Relaxed structures from a DFT study of F in place of O at the 180° domain wall on (010) in polar orthorhombic (Pca21) HfO2

They can include metastable forms and reference structures, such as a clean host or a free molecule. Learned potentials proposed many of the starting structures, and made any amorphous part.

The defect with the wall at one place (FHf72O143, charge +1), relaxed in r2SCAN+rVV10:
216
Lattice="5.0433 5.2312 0 -5.0433 5.2312 0 -0.0006 0.0002 45.3435" pbc="T T T"
O -1.308 1.547 0.003
O 1.217 3.77 0.002
O -1.304 4.08 0.009
O 3.739 4.08 0.009
O -3.83 6.303 0.005
O 1.213 6.303 0.005
O -1.308 6.778 0.003
O 1.217 9.002 0.002
Hf 0.028 2.53 1.214
Hf -2.49 5.326 1.216
Hf 2.553 5.326 1.216
Hf 0.028 7.761 1.214
O 1.756 1.898 2.237
O -0.767 5.962 2.239
O 4.277 5.962 2.239
O 1.756 7.129 2.237
O -0.833 3.377 2.837
O -3.355 4.483 2.837
O 1.688 4.483 2.837
O -0.833 8.609 2.837
Hf -2.568 2.775 3.879
Hf 2.475 2.775 3.879
Hf -0.046 5.086 3.88
Hf -0.046 10.317 3.88
O -1.298 1.418 4.873
O -3.819 6.444 4.873
O 1.224 6.444 4.873
O -1.297 6.649 4.873
O 1.233 3.836 5.251
O -1.289 4.026 5.251
O 3.755 4.026 5.251
O 1.233 9.067 5.251
Hf -0.033 2.46 6.22
Hf -2.554 5.404 6.22
Hf 2.489 5.404 6.219
Hf -0.033 7.691 6.22
O 1.791 1.932 7.216
O -0.731 5.933 7.217
O 4.312 5.933 7.216
O 1.791 7.163 7.216
O -0.727 3.313 7.934
O -3.249 4.552 7.933
O 1.795 4.552 7.934
O -0.727 8.545 7.933
Hf -2.556 2.795 8.898
Hf 2.488 2.796 8.897
Hf -0.033 5.072 8.898
Hf -0.034 10.302 8.897
O -1.3 1.398 9.88
O -3.822 6.469 9.881
O 1.221 6.469 9.882
O -1.3 6.631 9.882
O 1.236 3.851 10.288
O -1.286 4.017 10.287
O 3.758 4.017 10.289
O 1.236 9.083 10.287
Hf -0.033 2.456 11.223
Hf -2.555 5.412 11.224
Hf 2.488 5.411 11.227
Hf -0.033 7.69 11.227
O 1.794 1.934 12.235
O -0.727 5.937 12.231
O 4.318 5.935 12.233
O 1.798 7.167 12.23
O -0.709 3.312 12.952
O -3.231 4.563 12.955
O 1.812 4.559 12.958
O -0.706 8.542 12.96
Hf -2.539 2.804 13.9
Hf 2.501 2.798 13.909
Hf -0.024 5.068 13.902
Hf -0.018 10.308 13.91
O -1.291 1.408 14.898
O -3.808 6.467 14.92
O 1.228 6.472 14.894
O -1.293 6.63 14.904
O 1.25 3.845 15.307
O -1.273 4.029 15.3
O 3.773 4.023 15.306
O 1.255 9.08 15.304
Hf -0.031 2.467 16.244
Hf 2.493 5.418 16.229
Hf -0.011 7.679 16.213
Hf -2.544 5.404 16.257
O 1.753 1.904 17.311
O 4.297 5.949 17.256
O -0.74 5.965 17.276
O 1.786 7.162 17.268
O -0.729 3.338 17.947
O -0.708 8.569 17.937
O -3.243 4.55 17.983
O 1.824 4.562 17.951
Hf -2.51 2.776 18.946
Hf 2.568 2.829 18.892
Hf -0.001 5.074 18.933
Hf -0.035 10.26 18.881
O -1.191 1.436 19.948
F -3.756 6.383 19.927
O 1.268 6.417 19.957
O -1.307 6.659 19.962
O 1.258 3.73 20.262
O -1.248 4.051 20.309
O 3.782 4.063 20.284
O 1.261 9.055 20.319
Hf 2.501 5.37 21.326
Hf -0.028 7.71 21.305
Hf -0.059 2.521 21.384
Hf -2.478 5.307 21.42
O 1.691 1.825 22.3
O -0.813 5.994 22.383
O 4.205 6.009 22.376
O 1.689 7.082 22.365
O -0.873 3.391 22.927
O 1.676 4.458 22.898
O -0.819 8.59 22.913
O -3.332 4.485 22.983
Hf -2.55 2.678 24.028
Hf 2.523 2.689 23.973
Hf 0.004 5.141 24.034
Hf -0.019 10.364 24.012
O -3.794 6.355 25.148
O -1.271 6.702 25.144
O -1.273 1.463 25.164
O 1.153 3.657 25.17
O -1.37 4.157 25.197
O 3.659 4.151 25.178
O 1.254 6.353 25.166
O 1.137 8.886 25.203
Hf -0.162 2.698 26.442
Hf -2.696 5.125 26.444
Hf 2.364 5.12 26.452
Hf -0.18 7.922 26.454
O -1.872 3.342 27.437
O 3.163 3.347 27.436
O 0.648 4.483 27.425
O 0.64 9.713 27.437
O 0.774 1.815 27.99
O -1.744 6.014 27.98
O 3.291 6.007 27.997
O 0.771 7.049 27.994
Hf -0.059 0.142 29.104
Hf -0.057 5.372 29.097
Hf -2.581 7.682 29.104
Hf 2.464 7.686 29.101
O 1.174 3.802 30.053
O -1.347 4.027 30.056
O 3.696 4.025 30.056
O 1.175 9.033 30.058
O -1.323 1.395 30.429
O -3.844 6.434 30.428
O 1.197 6.431 30.427
O -1.323 6.624 30.424
Hf -0.075 2.773 31.445
Hf -2.596 5.056 31.446
Hf 2.447 5.057 31.445
Hf -0.075 8.002 31.444
O -1.897 3.295 32.401
O 3.145 3.294 32.399
O 0.624 4.534 32.4
O 0.623 9.765 32.4
O 0.646 1.909 33.112
O -1.875 5.921 33.112
O 3.167 5.921 33.113
O 0.647 7.14 33.112
Hf -0.055 0.16 34.122
Hf -0.054 5.391 34.122
Hf -2.576 7.671 34.122
Hf 2.467 7.671 34.123
O 1.197 3.832 35.065
O -1.324 4.001 35.065
O 3.719 4.001 35.065
O 1.197 9.063 35.065
O -1.311 1.383 35.469
O -3.833 6.45 35.468
O 1.21 6.45 35.469
O -1.311 6.614 35.468
Hf -0.056 2.779 36.451
Hf -2.577 5.055 36.451
Hf 2.466 5.055 36.452
Hf -0.056 8.01 36.451
O -1.883 3.299 37.419
O 3.161 3.299 37.419
O 0.639 4.536 37.419
O 0.638 9.767 37.419
O 0.641 1.917 38.135
O -1.881 5.919 38.135
O 3.162 5.919 38.135
O 0.641 7.149 38.135
Hf -0.058 0.159 39.129
Hf -0.058 5.391 39.129
Hf -2.58 7.678 39.129
Hf 2.464 7.678 39.129
O 1.199 3.824 40.101
O -1.323 4.015 40.101
O 3.721 4.015 40.101
O 1.199 9.055 40.101
O -1.316 1.407 40.479
O -3.837 6.432 40.479
O 1.206 6.432 40.479
O -1.316 6.638 40.479
Hf -0.044 2.765 41.469
Hf -2.565 5.076 41.47
Hf 2.478 5.076 41.47
Hf -0.044 7.996 41.469
O -1.775 3.37 42.518
O -4.297 4.47 42.518
O 0.746 4.47 42.518
O -1.775 8.601 42.518
O 0.675 1.887 43.112
O -1.848 5.953 43.114
O 3.195 5.953 43.114
O 0.675 7.118 43.112
Hf 2.397 2.525 44.133
Hf -0.122 5.321 44.134
Hf 4.922 5.321 44.134
Hf 2.397 7.756 44.133

The defect with the wall at one place (FHf72O143, charge +1), relaxed in r2SCAN+rVV10:
216
Lattice="5.0433 5.2312 0 -5.0433 5.2312 0 -0.0006 0.0002 45.3435" pbc="T T T"
O -1.314 1.548 0.003
O 1.212 3.771 0.003
O -1.308 4.08 0.009
O 3.735 4.08 0.009
O -3.836 6.304 0.005
O 1.207 6.303 0.005
O -1.314 6.779 0.003
O 1.212 9.002 0.003
Hf 0.024 2.529 1.214
Hf -2.495 5.326 1.215
Hf 2.548 5.327 1.215
Hf 0.024 7.761 1.214
O 1.752 1.898 2.238
O -0.77 5.962 2.24
O 4.273 5.962 2.239
O 1.752 7.13 2.238
O -0.835 3.377 2.838
O -3.357 4.483 2.838
O 1.686 4.483 2.838
O -0.835 8.608 2.838
Hf -2.57 2.775 3.879
Hf 2.473 2.775 3.879
Hf -0.048 5.086 3.88
Hf -0.048 10.317 3.88
O -1.299 1.417 4.874
O -3.821 6.444 4.874
O 1.222 6.444 4.874
O -1.299 6.649 4.874
O 1.233 3.836 5.253
O -1.289 4.026 5.253
O 3.754 4.026 5.253
O 1.233 9.067 5.253
Hf -0.033 2.46 6.22
Hf -2.554 5.404 6.22
Hf 2.489 5.404 6.22
Hf -0.033 7.691 6.22
O 1.791 1.931 7.218
O -0.731 5.933 7.218
O 4.313 5.932 7.217
O 1.791 7.162 7.218
O -0.725 3.313 7.936
O -3.247 4.551 7.935
O 1.796 4.552 7.935
O -0.725 8.544 7.935
Hf -2.554 2.795 8.898
Hf 2.49 2.795 8.897
Hf -0.032 5.071 8.899
Hf -0.032 10.301 8.898
O -1.298 1.397 9.882
O -3.82 6.469 9.882
O 1.223 6.468 9.883
O -1.298 6.63 9.883
O 1.239 3.85 10.29
O -1.283 4.016 10.29
O 3.76 4.016 10.29
O 1.239 9.082 10.29
Hf -0.03 2.455 11.224
Hf -2.552 5.412 11.224
Hf 2.491 5.411 11.227
Hf -0.03 7.689 11.227
O 1.798 1.933 12.236
O -0.722 5.935 12.232
O 4.323 5.933 12.233
O 1.802 7.167 12.231
O -0.704 3.31 12.954
O -3.225 4.562 12.957
O 1.817 4.559 12.96
O -0.701 8.54 12.962
Hf -2.535 2.804 13.901
Hf 2.505 2.798 13.909
Hf -0.02 5.066 13.902
Hf -0.014 10.306 13.91
O -1.286 1.405 14.897
O -3.804 6.468 14.918
O 1.232 6.472 14.893
O -1.289 6.627 14.903
O 1.255 3.847 15.31
O -1.268 4.025 15.304
O 3.778 4.019 15.308
O 1.259 9.081 15.307
Hf -0.025 2.463 16.243
Hf 2.5 5.42 16.228
Hf -0.005 7.675 16.212
Hf -2.538 5.405 16.254
O 4.315 5.94 17.248
O 1.772 1.911 17.301
O -0.721 5.954 17.268
O 1.804 7.169 17.259
O -0.702 8.559 17.943
O -0.718 3.331 17.956
O -3.235 4.555 17.988
O 1.835 4.567 17.96
Hf -2.512 2.782 18.946
Hf 2.563 2.837 18.894
Hf -0.005 5.067 18.937
Hf -0.037 10.249 18.883
O -1.198 1.415 19.924
F -3.764 6.413 19.897
O 1.266 6.436 19.933
O -1.306 6.638 19.938
O 1.257 3.759 20.276
O -1.25 4.02 20.326
O 3.784 4.032 20.297
O 1.26 9.087 20.327
Hf 2.52 5.392 21.307
Hf -0.005 7.688 21.29
Hf -0.046 2.493 21.368
Hf -2.463 5.34 21.395
O 1.789 1.885 22.23
O -0.704 5.918 22.297
O 4.323 5.932 22.286
O 1.807 7.147 22.284
O 1.757 4.498 22.947
O -0.782 3.333 22.984
O -3.254 4.52 23.017
O -0.744 8.542 22.96
Hf -2.576 2.752 24.025
Hf 2.489 2.761 23.976
Hf -0.029 5.064 24.03
Hf -0.044 10.291 24.005
O -3.804 6.429 24.943
O -1.282 1.399 24.958
O 1.242 6.42 24.966
O -1.283 6.629 24.951
O 1.214 3.8 25.313
O -1.312 4.013 25.339
O 3.723 4.011 25.314
O 1.2 9.036 25.341
Hf -2.581 5.37 26.349
Hf -0.05 2.456 26.353
Hf 2.476 5.363 26.36
Hf -0.061 7.683 26.359
O 1.691 1.857 27.361
O -0.836 5.964 27.364
O 4.215 5.963 27.362
O 1.686 7.084 27.368
O -0.797 3.325 27.973
O -3.321 4.493 27.969
O 1.715 4.487 27.964
O -0.808 8.566 27.965
Hf -2.526 2.695 29.02
Hf 2.514 2.692 29.023
Hf -0.006 5.13 29.02
Hf -0.002 10.362 29.022
O -1.296 1.458 30.186
O 1.159 3.673 30.208
O -1.363 4.156 30.207
O 3.68 4.155 30.204
O -3.816 6.37 30.181
O 1.226 6.368 30.182
O -1.295 6.691 30.184
O 1.159 8.903 30.207
Hf 2.362 5.133 31.449
Hf -0.163 2.7 31.451
Hf -2.682 5.132 31.45
Hf -0.162 7.93 31.45
O -1.878 3.342 32.446
O 3.166 3.341 32.445
O 0.644 4.494 32.445
O 0.643 9.725 32.444
O 0.751 1.834 33.019
O -1.77 6.001 33.02
O 3.272 6.001 33.02
O 0.751 7.066 33.02
Hf -0.062 0.146 34.108
Hf -0.061 5.377 34.108
Hf -2.584 7.69 34.109
Hf 2.46 7.69 34.109
O 1.176 3.809 35.074
O -1.345 4.028 35.074
O 3.698 4.028 35.074
O 1.176 9.04 35.074
O -1.329 1.4 35.446
O -3.851 6.437 35.445
O 1.192 6.437 35.446
O -1.329 6.632 35.446
Hf -0.075 2.775 36.451
Hf -2.597 5.064 36.451
Hf 2.447 5.063 36.452
Hf -0.075 8.006 36.451
O -1.89 3.307 37.423
O 3.153 3.307 37.423
O 0.631 4.532 37.423
O 0.631 9.764 37.423
O 0.641 1.913 38.126
O -1.881 5.927 38.126
O 3.163 5.927 38.126
O 0.641 7.144 38.126
Hf -0.067 0.159 39.126
Hf -0.067 5.391 39.126
Hf -2.589 7.681 39.127
Hf 2.454 7.681 39.127
O 1.19 3.823 40.102
O -1.332 4.018 40.102
O 3.711 4.018 40.102
O 1.19 9.055 40.102
O -1.325 1.41 40.476
O -3.847 6.432 40.476
O 1.196 6.432 40.476
O -1.325 6.641 40.476
Hf -0.053 2.765 41.468
Hf -2.574 5.078 41.469
Hf 2.469 5.078 41.469
Hf -0.053 7.996 41.468
O -1.781 3.372 42.518
O -4.303 4.47 42.519
O 0.74 4.47 42.519
O -1.781 8.604 42.518
O 0.669 1.888 43.111
O -1.853 5.955 43.112
O 3.19 5.955 43.113
O 0.669 7.119 43.111
Hf 2.391 2.526 44.132
Hf -0.128 5.322 44.133
Hf 4.915 5.322 44.133
Hf 2.391 7.757 44.132
